Relaxed structures: Fm-3m NiO(100) on I-42m Cu2CdGeTe4(001)

2 cells of NiO(100) on 1 of Cu2CdGeTe4(001), with [011] along [100]; the film is strained by +5.0% and +4.8% in the plane and −2.2% along its normal. The learned potential PET-MAD placed the film on the substrate, for up to three pairs of terminations. DFT then relaxed up to 6 Å on each side of the interface, with the rest of the substrate held and the rest of the film rigid, and the same atoms of each slab alone.

The strained slab of Fm-3m NiO(100) alone (36 Ni and 36 O atoms), relaxed in r2SCAN+rVV10:
72
Lattice="6.1527 0 0 0 6.1527 0 0 0 30.24" pbc="T T F"
Ni 1.542 1.526 7.046
Ni 4.619 1.527 7.046
O 0.004 3.075 7.028
O 3.08 3.074 7.028
Ni 1.542 4.603 7.046
Ni 4.618 4.603 7.046
O 0.004 6.15 7.028
O 3.08 6.151 7.028
Ni 0.004 0.002 9.032
Ni 3.081 0.001 9.032
O 1.543 1.545 9.046
O 4.618 1.544 9.047
Ni 0.004 3.078 9.032
Ni 3.081 3.078 9.032
O 1.542 4.621 9.047
O 4.619 4.621 9.047
O 0.004 0.005 11.067
O 3.081 0.005 11.067
Ni 1.543 1.543 11.066
Ni 4.619 1.543 11.066
O 0.005 3.082 11.067
O 3.081 3.081 11.067
Ni 1.543 4.62 11.066
Ni 4.619 4.619 11.066
Ni 0.005 0.006 13.093
Ni 3.082 0.006 13.093
O 1.543 1.544 13.093
O 4.62 1.544 13.093
Ni 0.005 3.082 13.093
Ni 3.082 3.082 13.093
O 1.543 4.62 13.093
O 4.62 4.62 13.093
O 0.005 0.011 15.121
O 3.082 0.011 15.121
Ni 1.543 1.549 15.121
Ni 4.62 1.549 15.121
O 0.005 3.088 15.121
O 3.082 3.088 15.121
Ni 1.543 4.626 15.121
Ni 4.62 4.626 15.121
Ni 0.005 0.017 17.149
Ni 3.082 0.017 17.149
O 1.543 1.555 17.149
O 4.62 1.555 17.149
Ni 0.005 3.093 17.149
Ni 3.082 3.093 17.149
O 1.543 4.631 17.149
O 4.62 4.631 17.149
O 0.005 0.015 19.192
O 3.081 0.015 19.192
Ni 1.542 1.555 19.206
Ni 4.619 1.555 19.206
O 0.005 3.093 19.192
O 3.081 3.093 19.192
Ni 1.542 4.631 19.205
Ni 4.619 4.631 19.205
O 1.542 1.555 21.245
O 4.618 1.555 21.245
O 1.541 4.631 21.244
O 4.617 4.631 21.244
Ni 0.002 0.017 21.262
Ni 3.078 0.017 21.262
Ni 0.002 3.093 21.262
Ni 3.079 3.093 21.262
O 0.003 0.014 23.332
O 3.08 0.014 23.332
Ni 1.54 1.554 23.305
Ni 4.617 1.554 23.305
O 0.003 3.092 23.33
O 3.08 3.092 23.33
Ni 1.541 4.629 23.305
Ni 4.617 4.629 23.305
